Relaxed point defects in Sr2Bi2O7 (Imma)

Each is one defect in a periodic cell, named by the atoms that it adds and removes. Nearby atoms may have rearranged, and its site needn't be the most stable one. Unless it was free, the lattice is the bulk crystal's, which may come from another functional.

Sr in place of one O atom (Bi16O55Sr17, charge +2), loosely relaxed in r2SCAN:
88
Lattice="7.8147 0 7.8917 7.8147 0 -7.8917 7.8147 10.8101 0" pbc="T T T"
O 11.708 6.43 -6.082
Sr 13.669 8.136 -5.987
Bi 9.792 2.692 -5.848
O 15.594 9.839 -5.724
O 11.784 2.844 -5.158
O 14.042 4.171 -4.528
O 6.033 1.16 -4.384
O 9.542 1.24 -4.364
O 9.516 4.078 -4.321
Bi 7.809 0.029 -3.932
Sr 11.784 5.359 -3.945
Bi 15.606 5.471 -3.912
Sr 11.64 10.585 -3.934
O 9.762 6.875 -3.74
O 17.215 9.534 -3.458
O 13.934 6.649 -3.362
O 13.993 9.559 -3.409
O 11.737 8.284 -2.65
O 7.83 1.155 -2.163
Sr 13.756 2.661 -2.169
O 15.747 4.279 -2.244
Sr 5.599 2.135 -2.066
Bi 9.738 8.034 -1.992
Sr 9.979 2.565 -1.932
Bi 13.685 8.146 -1.915
Bi 17.584 8.133 -1.948
O 3.691 0.8 -1.795
O 11.821 1.007 -1.794
O 11.945 4.289 -1.777
Sr 6.334 5.075 -1.826
O 7.727 7.47 -1.475
O 15.642 8.166 -1.112
O 10.038 6.354 -0.771
O 17.831 6.671 -0.463
O 17.943 9.548 -0.465
O 21.37 9.593 -0.486
O 13.403 6.715 -0.421
O 13.378 9.568 -0.398
O 9.902 9.352 -0.34
Sr 15.604 5.418 -0.099
Bi 11.815 0.003 -0.002
Bi 11.798 5.37 -0.028
Bi 11.611 10.688 0.036
Sr 15.647 10.797 -0.025
Sr 15.592 0.212 0.116
Bi 19.43 5.396 0.06
O 10.265 3.882 0.323
O 5.428 1.311 0.379
O 17.821 4.083 0.448
O 5.702 4.251 0.409
O 10.089 1.156 0.488
O 2.252 1.279 0.494
O 13.313 1.427 0.521
Sr 8.265 5.25 0.61
O 13.464 4.332 0.809
O 7.855 2.617 1.032
O 15.624 2.628 1.306
O 11.536 6.495 1.682
O 19.609 9.758 1.749
Sr 17.613 8.182 1.842
O 11.689 9.75 1.833
Bi 9.815 2.605 1.947
Bi 5.896 2.707 1.877
O 15.674 6.641 1.916
Sr 13.642 8.121 1.924
Bi 13.668 2.744 2.142
O 15.676 9.853 2.148
Sr 9.731 8.237 2.17
O 7.772 6.692 2.29
O 11.678 2.844 2.914
O 9.307 4.402 2.914
O 6.177 1.328 3.436
O 9.485 1.367 3.579
Bi 15.827 5.684 3.686
O 14.063 3.959 3.829
Sr 11.583 5.32 3.78
Bi 7.823 0.037 3.941
Sr 11.738 10.789 3.955
O 13.722 6.721 4.333
O 13.978 9.579 4.323
O 9.514 6.646 4.48
O 17.207 9.549 4.497
O 11.658 8.368 5.063
O 7.808 1.018 5.755
Bi 13.61 8.217 5.825
Sr 9.766 2.615 6.025
O 11.818 4.352 6.105
O 13.111 6.807 7.331

Sr in place of one O atom (Bi16O55Sr17, charge +4), loosely relaxed in r2SCAN:
88
Lattice="7.8147 0 7.8917 7.8147 0 -7.8917 7.8147 10.8101 0" pbc="T T T"
Bi 9.877 2.368 -6.075
O 11.88 6.315 -6.096
Sr 13.717 8.119 -5.855
Sr 9.785 5.387 -5.77
O 15.662 9.854 -5.745
O 11.536 3.219 -5.118
O 6.218 1.339 -4.378
O 14.013 4.129 -4.378
O 9.589 1.285 -4.349
Bi 7.837 0.004 -3.929
Sr 19.506 10.633 -3.816
Sr 12.101 5.56 -3.7
O 9.444 6.415 -3.585
O 14.16 6.808 -3.485
O 13.94 9.608 -3.47
O 17.205 9.455 -3.436
O 11.751 8.025 -2.914
O 7.874 4.282 -2.266
O 7.864 1.043 -2.165
O 15.628 4.347 -2.174
Bi 9.789 7.999 -2.109
Sr 5.844 2.641 -1.968
Sr 13.717 2.648 -1.985
Bi 13.686 8.188 -1.982
Bi 17.549 8.102 -1.858
O 3.88 1.009 -1.779
Sr 9.838 2.622 -1.814
O 11.808 1.024 -1.745
O 11.755 4.269 -1.748
O 7.816 8.011 -1.313
O 15.599 8.056 -1.034
O 10.038 6.566 -0.624
O 13.266 6.693 -0.583
O 5.646 6.664 -0.512
O 10.117 9.36 -0.546
O 21.191 9.475 -0.382
O 13.398 9.555 -0.435
O 17.889 9.573 -0.41
O 17.893 6.63 -0.284
Sr 15.409 5.572 -0.188
Sr 7.815 10.482 -0.175
Bi 4.061 5.359 -0.113
Bi 11.672 10.723 -0.06
Bi 11.804 0.047 0.039
Sr 7.749 0.129 0.023
Sr 7.86 5.409 -0.034
Bi 11.684 5.366 -0.004
O 1.997 1.074 0.286
O 18.035 3.875 0.327
O 5.685 4.109 0.417
O 10.09 1.262 0.45
O 13.607 1.304 0.479
O 5.33 1.36 0.524
O 10.025 4.091 0.473
O 13.442 4.141 0.495
O 7.775 2.53 1.203
O 11.679 6.465 1.726
O 19.606 9.832 1.809
O 11.617 9.856 1.794
Sr 13.588 8.181 1.911
Sr 17.564 8.514 1.893
Bi 5.817 2.743 2.009
Bi 9.746 2.652 1.974
Bi 13.707 2.74 2.019
O 15.888 3.424 2.024
Sr 9.749 8.121 2.017
O 15.532 9.842 2.13
O 7.887 6.413 2.152
O 15.469 6.429 2.18
O 11.718 2.589 2.734
O 9.462 1.219 3.473
O 6.002 1.295 3.514
O 9.472 4.058 3.494
O 13.718 4.147 3.588
Bi 7.753 0.023 3.925
Sr 11.736 0.077 3.935
Bi 7.887 5.398 3.941
Sr 11.579 5.377 3.869
Bi 15.249 5.483 4.045
O 17.233 9.435 4.31
O 13.706 6.749 4.382
O 13.956 9.511 4.393
O 9.509 6.651 4.536
O 11.664 8.253 5.203
O 7.807 1.002 5.718
Sr 9.767 2.685 5.833
Bi 13.621 8.151 5.934
O 11.788 4.364 6.014

Sr in place of one O atom (Bi16O55Sr17, charge +3, atomic moments summing to 0.8 μB), loosely relaxed in r2SCAN:
88
Lattice="7.8147 0 7.8917 7.8147 0 -7.8917 7.8147 10.8101 0" pbc="T T T"
O 11.693 6.435 -6.064
Sr 13.67 8.13 -5.993
Bi 9.787 2.69 -5.851
O 15.591 9.859 -5.716
O 11.757 2.889 -5.137
O 14.013 4.17 -4.51
O 6.034 1.2 -4.363
O 9.545 1.263 -4.348
O 9.423 4.111 -4.315
Bi 7.812 0.035 -3.923
Sr 11.74 5.392 -3.899
Bi 15.597 5.463 -3.922
Sr 11.636 10.557 -3.921
O 9.518 6.749 -3.664
O 17.243 9.544 -3.459
O 13.924 6.63 -3.364
O 13.973 9.559 -3.432
O 11.685 8.156 -2.724
O 15.752 4.241 -2.274
O 7.829 1.152 -2.156
Sr 13.757 2.641 -2.193
Sr 5.599 2.153 -2.027
Bi 9.7 8.014 -1.963
Bi 17.595 8.127 -1.961
Sr 9.984 2.564 -1.893
Bi 13.661 8.139 -1.946
O 3.699 0.807 -1.804
O 11.813 0.998 -1.798
Sr 6.43 5.094 -1.761
O 11.971 4.277 -1.749
O 7.713 7.498 -1.352
O 15.633 8.161 -1.153
O 10.038 6.326 -0.769
O 17.841 6.673 -0.468
O 17.955 9.543 -0.481
O 21.364 9.606 -0.482
O 13.39 6.731 -0.429
O 13.351 9.573 -0.437
O 9.906 9.365 -0.347
Sr 15.601 5.455 -0.205
Bi 11.814 0.005 0
Bi 11.81 5.372 -0.009
Bi 11.601 10.707 0.034
Sr 15.647 10.792 -0.031
Sr 15.593 0.215 0.115
Bi 19.438 5.396 0.072
O 10.308 3.864 0.349
O 5.42 1.316 0.396
O 5.71 4.264 0.438
O 10.09 1.152 0.503
O 2.247 1.297 0.481
O 13.304 1.452 0.499
O 17.803 4.104 0.465
Sr 8.303 5.226 0.646
O 13.506 4.41 0.906
O 7.863 2.614 1.067
O 15.624 2.621 1.306
O 11.541 6.517 1.693
O 15.642 6.701 1.805
Sr 17.625 8.201 1.834
O 11.675 9.766 1.827
O 19.612 9.764 1.751
Bi 5.891 2.713 1.894
Sr 13.611 8.172 1.869
Bi 9.834 2.603 1.969
Bi 13.671 2.736 2.123
O 15.675 9.853 2.137
Sr 9.72 8.247 2.169
O 7.77 6.694 2.292
O 11.715 2.903 2.944
O 9.321 4.415 2.906
O 6.168 1.313 3.435
Bi 15.711 5.626 3.488
O 9.517 1.352 3.591
O 14.204 4.011 3.84
Sr 11.584 5.372 3.809
Bi 7.832 0.026 3.929
Sr 11.737 10.775 3.958
O 13.92 6.674 4.328
O 13.984 9.557 4.313
O 9.499 6.636 4.484
O 17.196 9.488 4.469
O 11.698 8.246 5.01
O 7.822 0.996 5.745
Bi 13.635 8.227 5.843
Sr 9.776 2.611 6.018
O 11.885 4.36 6.109
O 13.103 6.803 7.311

Sr in place of one Bi atom (Bi15O56Sr17, charge -3), loosely relaxed in r2SCAN:
88
Lattice="7.8147 0 7.8917 7.8147 0 -7.8917 7.8147 10.8101 0" pbc="T T T"
O 11.731 6.429 -6.107
Sr 9.768 2.703 -5.919
Sr 13.674 8.107 -5.92
O 15.617 9.784 -5.732
O 11.881 2.7 -4.803
O 6.189 1.289 -4.445
O 14.049 4.17 -4.414
O 9.491 1.173 -4.172
O 9.49 4.227 -4.158
Sr 11.723 0.067 -3.97
Sr 11.721 5.342 -3.975
Bi 7.84 0.012 -3.913
Bi 7.842 5.395 -3.916
O 13.99 6.697 -3.473
O 9.436 6.822 -3.545
O 17.267 9.419 -3.525
O 13.973 9.531 -3.502
O 11.729 8.109 -2.79
O 15.641 4.364 -2.158
O 7.709 1.005 -2.082
Sr 9.724 2.705 -2.087
O 7.7 4.407 -2.083
Sr 5.861 2.702 -1.974
Sr 13.674 2.703 -1.977
Bi 9.769 8.108 -1.973
Bi 13.672 8.123 -1.972
Bi 17.584 8.108 -1.973
O 4.02 0.999 -1.863
O 11.708 1.042 -1.789
O 11.716 4.368 -1.8
O 7.806 8.104 -1.16
O 15.618 8.123 -1.158
O 9.995 6.603 -0.525
O 13.361 6.696 -0.47
O 21.176 9.519 -0.474
O 17.819 9.597 -0.509
O 5.562 6.684 -0.444
O 17.896 6.795 -0.422
O 10.097 9.395 -0.402
O 13.374 9.53 -0.443
Bi 3.878 0.009 -0.032
Sr 15.629 0.065 0.03
Sr 15.626 5.336 0.025
Bi 11.686 5.418 -0.025
Bi 19.501 10.794 -0.017
Sr 7.778 0.036 0.061
Sr 7.778 5.356 0.066
O 2.231 1.178 0.212
O 17.858 4.231 0.222
O 13.299 1.235 0.468
O 5.534 1.281 0.504
O 10.031 1.261 0.487
O 5.529 4.115 0.498
O 10.039 4.123 0.465
O 13.294 4.162 0.457
O 15.469 2.704 0.858
O 7.787 2.709 1.194
O 11.684 6.488 1.758
O 19.505 9.721 1.764
O 11.734 9.789 1.792
Bi 13.716 2.704 1.915
Bi 5.82 2.701 2.031
Bi 9.766 2.703 1.974
Sr 13.674 8.107 1.972
Sr 17.582 8.061 1.969
Sr 9.768 8.154 1.974
O 15.615 6.427 2.153
O 7.844 6.495 2.181
O 15.665 9.726 2.186
O 11.747 2.696 2.75
O 13.999 4.124 3.441
O 6.239 1.242 3.488
O 9.497 1.281 3.481
O 9.505 4.144 3.459
Sr 11.756 0.049 3.88
Sr 11.756 5.37 3.885
Bi 7.848 5.419 3.96
Bi 15.664 10.797 3.968
O 13.976 6.686 4.388
O 13.99 9.517 4.414
O 9.529 6.619 4.454
O 17.354 9.612 4.47
O 11.731 8.092 5.1
O 7.818 1.036 5.745
Bi 13.674 8.092 5.917
Sr 9.809 2.699 6.029
O 11.826 4.399 6.026
Bi 11.694 5.394 7.856

Sr in place of one Bi atom (Bi15O56Sr17, charge -2, atomic moments summing to 0.9 μB), loosely relaxed in r2SCAN:
88
Lattice="7.8147 0 7.8917 7.8147 0 -7.8917 7.8147 10.8101 0" pbc="T T T"
O 11.729 6.42 -6.101
Sr 9.769 2.703 -5.92
Sr 13.675 8.107 -5.92
O 15.62 9.795 -5.739
O 11.88 2.698 -4.825
O 6.189 1.294 -4.434
O 14.048 4.172 -4.419
O 9.49 1.183 -4.178
O 9.474 4.208 -4.158
Sr 11.727 5.347 -3.961
Bi 7.823 5.406 -3.915
Bi 15.625 10.803 -3.92
O 13.989 6.694 -3.478
O 9.43 6.804 -3.539
O 17.26 9.44 -3.527
O 13.957 9.527 -3.502
O 11.726 8.088 -2.79
O 15.646 4.364 -2.161
O 7.743 1.006 -2.102
O 7.721 4.401 -2.09
Sr 5.859 2.702 -1.974
Sr 9.747 2.717 -2.04
Sr 13.674 2.702 -1.975
Bi 9.767 8.107 -1.973
Bi 13.673 8.11 -1.974
Bi 17.582 8.108 -1.973
O 3.998 1.002 -1.857
O 11.703 1.039 -1.787
O 11.716 4.371 -1.794
O 7.809 8.125 -1.156
O 15.622 8.104 -1.16
O 9.995 6.612 -0.518
O 13.358 6.698 -0.464
O 13.386 9.531 -0.454
O 21.175 9.521 -0.47
O 17.819 9.587 -0.51
O 5.577 6.689 -0.446
O 17.904 6.775 -0.42
O 10.105 9.411 -0.408
Bi 3.897 0 -0.031
Sr 15.622 0.06 0.014
Sr 15.595 5.346 0.015
Bi 11.684 5.42 -0.018
Bi 19.502 10.795 -0.011
Sr 7.785 0.034 0.06
Sr 7.787 5.359 0.067
O 2.246 1.198 0.211
O 17.858 4.222 0.23
O 13.302 1.233 0.472
O 5.542 1.284 0.491
O 10.03 1.26 0.484
O 5.531 4.111 0.487
O 10.039 4.12 0.463
O 13.293 4.163 0.46
O 15.47 2.706 0.881
O 7.79 2.711 1.187
O 11.684 6.49 1.763
O 19.5 9.716 1.764
O 11.736 9.795 1.791
Bi 13.704 2.706 1.916
Bi 5.829 2.699 2.028
Bi 9.768 2.702 1.972
Sr 13.675 8.108 1.972
Sr 17.577 8.063 1.982
Sr 9.771 8.151 1.962
O 15.613 6.419 2.153
O 7.849 6.497 2.18
O 15.665 9.726 2.181
O 11.745 2.694 2.76
O 6.242 1.242 3.484
O 9.495 1.284 3.482
O 9.504 4.144 3.461
O 13.993 4.121 3.454
Sr 11.748 0.046 3.875
Sr 3.939 0.058 3.928
Sr 11.749 5.372 3.884
Bi 7.847 5.421 3.956
Bi 15.666 10.794 3.963
O 13.962 6.684 4.399
O 13.991 9.517 4.408
O 9.53 6.628 4.455
O 17.355 9.603 4.463
O 11.728 8.112 5.106
O 7.818 1.034 5.739
Bi 13.679 8.105 5.918
Sr 9.788 2.687 5.984
O 11.791 4.399 6.046
Bi 11.724 5.411 7.864

Bi in place of one O atom (Bi17O55Sr16, charge +1), loosely relaxed in r2SCAN:
88
Lattice="7.8147 0 7.8917 7.8147 0 -7.8917 7.8147 10.8101 0" pbc="T T T"
Bi 9.811 2.426 -6.011
O 11.535 6.475 -5.986
Sr 13.739 8.133 -5.842
O 15.655 9.81 -5.773
Bi 9.711 5.466 -5.435
O 11.693 3.001 -5.027
O 6.196 1.251 -4.431
O 14.065 4.163 -4.381
O 9.515 1.288 -4.237
Bi 7.833 0.004 -3.954
Bi 7.344 5.008 -3.751
Sr 12.171 5.575 -3.608
O 17.271 9.475 -3.559
O 14.211 6.803 -3.459
O 13.974 9.557 -3.513
O 9.653 6.384 -3.367
O 11.797 8.111 -2.834
O 15.701 4.309 -2.192
O 7.767 0.964 -2.144
Bi 9.804 8.002 -2.081
Sr 13.723 2.658 -2.021
O 7.693 4.047 -1.965
Bi 13.729 8.2 -1.962
Bi 17.58 8.184 -1.97
Sr 5.746 2.554 -1.894
O 3.864 0.936 -1.835
O 11.794 1.098 -1.803
Sr 9.772 2.599 -1.809
O 11.727 4.264 -1.723
O 7.822 8.05 -1.247
O 15.654 8.156 -1.081
O 13.319 6.655 -0.615
O 17.939 9.681 -0.565
O 10.045 6.649 -0.473
O 17.969 6.787 -0.467
O 10.089 9.396 -0.538
O 21.202 9.556 -0.531
O 5.568 6.742 -0.388
O 13.396 9.542 -0.404
Sr 15.502 5.516 -0.181
Sr 7.828 10.544 -0.153
Sr 7.705 0.143 0.023
Bi 11.826 0.124 -0.01
Sr 7.822 5.394 -0.004
Bi 11.684 5.392 0.029
Bi 11.667 10.738 -0.046
O 2.079 1.155 0.247
O 10.007 1.24 0.407
O 13.603 1.335 0.372
O 5.368 1.351 0.491
O 10.031 4.102 0.491
O 5.551 4.203 0.526
O 17.885 4.271 0.488
O 13.373 4.219 0.573
O 7.75 2.619 1.182
O 15.627 3.301 1.738
Sr 17.594 8.588 1.674
O 19.687 9.834 1.723
O 11.753 6.494 1.78
O 16.008 6.737 1.849
O 11.666 9.813 1.793
Bi 9.728 2.641 1.949
Sr 9.779 8.109 1.923
Bi 5.799 2.734 2.031
Bi 13.624 2.692 2
Sr 13.724 8.126 1.957
O 7.874 6.43 2.141
O 15.548 9.866 2.109
O 11.673 2.169 2.5
O 9.424 1.248 3.492
O 6.087 1.279 3.526
O 9.591 4.089 3.461
O 13.386 3.912 3.725
Bi 7.929 5.385 3.922
Bi 15.587 10.797 3.937
Sr 19.545 10.787 3.902
Sr 11.605 5.576 4.001
Sr 11.721 10.701 4.02
O 17.242 9.417 4.294
O 13.969 9.467 4.344
O 13.868 6.65 4.428
O 9.476 6.696 4.47
O 11.712 8.133 5.085
O 7.812 0.996 5.726
Sr 9.77 2.639 5.794
Bi 13.66 8.111 5.905
O 11.713 4.309 6.053
Bi 11.763 5.417 7.768

Bi in place of one O atom (Bi17O55Sr16, charge +3), loosely relaxed in r2SCAN:
88
Lattice="7.8147 0 7.8917 7.8147 0 -7.8917 7.8147 10.8101 0" pbc="T T T"
Sr 7.816 0.118 -7.792
O 11.745 6.4 -6.184
Bi 9.834 2.753 -6.005
Sr 13.69 8.053 -5.869
O 15.628 9.743 -5.666
O 11.703 2.788 -5.042
O 9.282 4.224 -4.581
O 13.99 4.176 -4.414
O 6.409 1.556 -4.265
O 9.22 1.557 -4.266
Sr 11.726 5.358 -4.013
Bi 15.632 5.472 -3.958
Bi 15.629 10.69 -3.858
O 9.799 6.924 -3.74
O 13.992 6.792 -3.531
Bi 7.814 3.04 -3.42
O 13.9 9.666 -3.395
O 17.358 9.659 -3.406
O 11.782 8.338 -2.723
O 15.631 4.486 -2.154
O 7.819 1.088 -2.064
Sr 13.756 2.775 -2.066
Bi 9.826 8.125 -2.025
Bi 13.686 8.135 -1.942
Bi 17.577 8.135 -1.944
O 11.672 4.319 -1.839
O 7.816 7.484 -1.78
O 3.697 0.912 -1.667
O 11.935 0.913 -1.669
Sr 5.471 2.425 -1.462
Sr 10.163 2.426 -1.465
O 15.632 8.392 -1.196
O 5.602 6.583 -0.616
O 10.03 6.575 -0.627
O 13.422 6.648 -0.512
O 17.843 6.651 -0.51
O 21.371 9.397 -0.352
O 13.342 9.522 -0.391
O 17.919 9.526 -0.395
O 9.893 9.393 -0.349
Bi 11.715 5.411 -0.079
Sr 7.817 5.377 -0.043
Sr 15.631 5.33 0.102
Bi 11.608 10.654 0.093
Bi 19.654 10.655 0.09
Sr 15.63 10.771 0.087
O 13.34 4.067 0.32
O 17.925 4.062 0.315
O 5.563 4.064 0.444
O 10.069 4.064 0.444
O 5.426 1.188 0.633
O 10.206 1.189 0.631
O 2.208 1.12 0.677
O 13.425 1.125 0.668
O 7.815 2.619 1.127
O 15.632 2.719 1.145
O 11.699 6.403 1.705
Bi 13.615 2.751 1.885
Sr 13.62 8.177 1.895
Sr 17.642 8.177 1.89
O 11.628 9.69 1.885
O 19.634 9.691 1.882
Bi 5.873 2.705 2.024
Bi 9.759 2.704 2.022
O 15.63 6.782 2.003
Sr 9.756 8.055 2.03
O 7.817 6.388 2.072
O 15.635 9.86 2.255
O 11.744 2.787 2.845
O 14.163 4.223 3.309
O 9.455 4.171 3.478
O 6.155 1.363 3.575
O 9.479 1.36 3.573
Sr 11.723 5.347 3.871
Bi 15.631 6.062 3.909
Sr 3.973 0.008 3.99
Sr 11.662 0.009 3.987
Bi 7.816 0.06 4.03
O 13.642 6.917 4.159
O 9.464 6.786 4.364
O 13.97 9.659 4.519
O 17.296 9.666 4.529
O 11.667 8.357 5.173
O 7.817 1.116 5.805
Sr 9.69 2.776 5.824
Bi 13.622 8.127 5.866
O 11.781 4.322 6.052
Bi 11.733 5.411 7.815

Bi in place of one O atom (Bi17O55Sr16, charge +5), loosely relaxed in r2SCAN:
88
Lattice="7.8147 0 7.8917 7.8147 0 -7.8917 7.8147 10.8101 0" pbc="T T T"
Bi 11.566 5.438 -7.678
O 11.678 6.542 -5.991
Bi 9.781 2.663 -5.887
Sr 13.69 8.171 -5.85
O 15.612 9.854 -5.755
O 11.731 2.992 -5.197
O 14.019 4.132 -4.479
O 6.089 1.181 -4.432
O 9.578 1.245 -4.389
O 9.405 4.089 -4.327
Bi 15.672 10.803 -3.962
Sr 11.746 5.397 -3.868
Bi 15.604 5.449 -3.903
Sr 11.617 10.573 -3.939
O 9.431 6.616 -3.535
O 17.269 9.47 -3.527
O 13.973 9.555 -3.473
O 13.925 6.64 -3.386
O 11.667 8.126 -2.764
O 7.885 1.084 -2.208
Sr 13.735 2.626 -2.217
O 15.721 4.238 -2.249
Sr 5.682 2.08 -2.119
Bi 9.7 8.045 -1.956
Bi 13.659 8.142 -1.971
Bi 17.591 8.111 -1.969
Sr 9.964 2.583 -1.881
O 3.704 0.848 -1.837
O 11.791 0.984 -1.819
O 11.98 4.306 -1.706
Bi 6.224 5.107 -1.66
O 7.711 7.628 -1.269
O 15.631 8.156 -1.159
O 10.05 6.45 -0.656
O 17.939 9.539 -0.5
O 13.348 9.607 -0.499
O 13.403 6.747 -0.437
O 17.838 6.689 -0.416
O 9.91 9.441 -0.402
O 21.33 9.602 -0.434
Sr 15.58 5.437 -0.174
Sr 15.65 10.801 -0.064
Bi 11.78 0.023 -0.01
Bi 11.815 5.415 0.014
Bi 11.606 10.755 -0.004
Sr 15.578 0.22 0.089
O 2.22 1.316 0.428
O 5.418 1.378 0.357
O 13.288 1.497 0.428
O 10.337 3.888 0.382
O 17.806 4.096 0.424
O 10.06 1.18 0.477
O 5.632 4.368 0.532
Sr 8.321 5.236 0.639
O 7.844 2.664 1.066
O 13.47 4.508 1.081
O 15.619 2.701 1.269
O 11.574 6.577 1.703
O 19.592 9.799 1.739
Sr 13.612 8.216 1.766
O 11.684 9.808 1.779
Bi 5.883 2.709 1.906
O 15.608 6.657 1.906
Sr 17.591 8.242 1.852
Bi 9.828 2.604 1.969
Sr 9.731 8.246 2.038
Bi 13.656 2.713 2.081
O 15.649 9.861 2.09
O 7.794 6.681 2.326
O 11.727 2.824 2.974
O 9.35 4.379 2.969
O 6.121 1.272 3.416
Bi 15.705 5.527 3.526
O 9.491 1.327 3.564
Sr 11.585 5.354 3.739
Bi 7.815 0.006 3.884
O 14.262 3.991 3.886
Sr 11.728 10.708 3.957
O 14.006 9.456 4.232
O 17.174 9.42 4.387
O 13.966 6.513 4.537
O 9.539 6.564 4.551
O 11.745 8.215 5.072
O 7.797 0.945 5.704
Sr 9.741 2.583 5.943
Bi 13.669 8.296 5.877
O 12.036 4.451 6.105
O 13.151 6.72 7.274

Bi in place of one O atom (Bi17O55Sr16, charge +2, atomic moments summing to 0.9 μB), loosely relaxed in r2SCAN:
88
Lattice="7.8147 0 7.8917 7.8147 0 -7.8917 7.8147 10.8101 0" pbc="T T T"
Bi 9.82 2.437 -6.037
O 11.534 6.445 -6.005
Sr 13.738 8.136 -5.848
O 15.661 9.817 -5.778
Bi 9.699 5.461 -5.426
O 11.641 3.043 -5.085
O 6.202 1.258 -4.426
O 14.039 4.145 -4.38
O 9.52 1.329 -4.287
Bi 7.835 0.001 -3.963
Bi 7.345 5.019 -3.73
Sr 12.15 5.581 -3.615
O 17.276 9.493 -3.552
O 14.202 6.802 -3.469
O 13.976 9.562 -3.508
O 9.646 6.374 -3.364
O 11.796 8.107 -2.833
O 7.807 0.972 -2.167
O 15.694 4.31 -2.209
Bi 9.801 8.001 -2.077
Sr 13.724 2.659 -2.011
O 7.688 4.041 -1.957
Bi 13.73 8.194 -1.966
Bi 17.578 8.178 -1.967
Sr 5.749 2.544 -1.901
O 3.852 0.93 -1.822
O 11.794 1.097 -1.793
Sr 9.779 2.623 -1.798
O 11.747 4.271 -1.71
O 7.821 8.043 -1.24
O 15.655 8.148 -1.08
O 13.325 6.659 -0.604
O 17.938 9.672 -0.56
O 10.058 6.648 -0.475
O 17.963 6.753 -0.462
O 10.091 9.398 -0.528
O 21.198 9.551 -0.518
O 5.561 6.736 -0.39
O 13.403 9.542 -0.408
Sr 15.505 5.527 -0.203
Sr 7.826 10.533 -0.167
Sr 7.716 0.142 0.009
Bi 11.823 0.124 -0.001
Sr 7.83 5.402 -0.01
Bi 11.697 5.393 0.035
Bi 11.675 10.727 -0.047
O 2.071 1.18 0.248
O 10.008 1.24 0.404
O 13.619 1.335 0.383
O 5.361 1.36 0.485
O 10.041 4.103 0.493
O 5.566 4.2 0.527
O 17.868 4.221 0.501
O 13.408 4.21 0.581
O 7.75 2.611 1.181
Sr 17.592 8.598 1.684
O 19.686 9.836 1.727
O 15.684 3.331 1.804
O 11.759 6.484 1.785
O 16.003 6.736 1.85
O 11.663 9.828 1.795
Bi 9.729 2.639 1.947
Sr 9.78 8.105 1.925
Bi 5.8 2.731 2.02
Bi 13.629 2.687 2.007
Sr 13.731 8.121 1.958
O 7.866 6.421 2.14
O 15.543 9.877 2.105
O 11.677 2.149 2.487
O 9.42 1.25 3.489
O 6.058 1.283 3.518
O 9.584 4.09 3.458
O 13.389 3.912 3.715
Bi 7.916 5.385 3.916
Bi 15.581 10.8 3.931
Sr 19.539 10.786 3.905
Sr 11.599 5.579 4.012
Sr 11.726 10.684 4.036
O 17.234 9.419 4.302
O 13.971 9.469 4.349
O 13.861 6.658 4.432
O 9.464 6.706 4.462
O 11.708 8.135 5.091
O 7.804 1.001 5.717
Sr 9.765 2.637 5.768
Bi 13.657 8.111 5.912
O 11.711 4.308 6.075
Bi 11.77 5.407 7.791

Bi in place of one O atom (Bi17O55Sr16, charge +4, atomic moments summing to 0.9 μB), loosely relaxed in r2SCAN:
88
Lattice="7.8147 0 7.8917 7.8147 0 -7.8917 7.8147 10.8101 0" pbc="T T T"
Sr 7.817 0.141 -7.781
O 11.744 6.407 -6.175
Bi 9.822 2.776 -5.988
Sr 13.699 8.054 -5.863
O 15.628 9.767 -5.658
O 11.686 2.812 -5.029
O 9.241 4.265 -4.536
O 13.994 4.163 -4.414
O 6.422 1.606 -4.241
O 9.208 1.607 -4.241
Sr 11.754 5.352 -4.006
Bi 15.632 5.467 -3.967
Bi 15.63 10.692 -3.851
O 9.768 6.864 -3.737
O 13.992 6.786 -3.532
Bi 7.815 3.049 -3.361
O 13.892 9.667 -3.405
O 17.367 9.663 -3.411
O 11.756 8.292 -2.751
O 15.632 4.474 -2.172
O 7.816 1.087 -2.072
Sr 13.765 2.768 -2.068
Bi 9.811 8.115 -2.008
Bi 13.677 8.134 -1.954
Bi 17.585 8.134 -1.955
O 11.691 4.327 -1.823
O 7.816 7.407 -1.842
O 3.668 0.905 -1.667
O 11.963 0.906 -1.667
Sr 5.433 2.426 -1.453
Sr 10.198 2.427 -1.453
O 15.631 8.389 -1.214
O 5.607 6.579 -0.608
O 10.025 6.573 -0.614
O 13.412 6.661 -0.511
O 17.852 6.663 -0.51
O 13.319 9.527 -0.413
O 17.942 9.53 -0.415
O 9.87 9.397 -0.349
O 21.394 9.4 -0.35
Bi 11.718 5.416 -0.065
Sr 7.817 5.345 -0.024
Sr 15.632 5.348 0.047
Bi 11.589 10.665 0.097
Bi 19.674 10.665 0.095
Sr 15.631 10.775 0.081
O 13.354 4.083 0.341
O 17.91 4.081 0.339
O 5.552 4.06 0.452
O 10.081 4.06 0.453
O 5.417 1.185 0.637
O 10.217 1.184 0.637
O 2.203 1.141 0.697
O 13.43 1.144 0.691
O 7.816 2.618 1.134
O 15.632 2.746 1.154
O 11.701 6.409 1.715
Bi 13.626 2.775 1.902
O 15.63 6.818 1.934
Sr 13.594 8.198 1.859
Sr 17.667 8.197 1.856
O 11.615 9.694 1.88
O 19.648 9.694 1.878
Bi 5.868 2.698 2.027
Bi 9.764 2.697 2.026
Sr 9.748 8.057 2.033
O 7.818 6.388 2.072
O 15.634 9.857 2.243
O 11.761 2.811 2.862
O 14.204 4.265 3.355
O 9.453 4.161 3.479
O 6.146 1.347 3.574
O 9.488 1.346 3.573
Bi 15.63 6.088 3.804
Sr 11.694 5.346 3.881
Bi 7.817 0.048 4.019
Sr 11.799 10.801 3.995
Sr 19.463 10.801 3.994
O 13.676 6.861 4.159
O 9.461 6.782 4.362
O 13.982 9.611 4.498
O 17.282 9.614 4.503
O 11.692 8.307 5.144
O 7.817 1.089 5.793
Sr 9.684 2.768 5.823
Bi 13.636 8.116 5.884
O 11.759 4.329 6.068
Bi 11.731 5.415 7.827
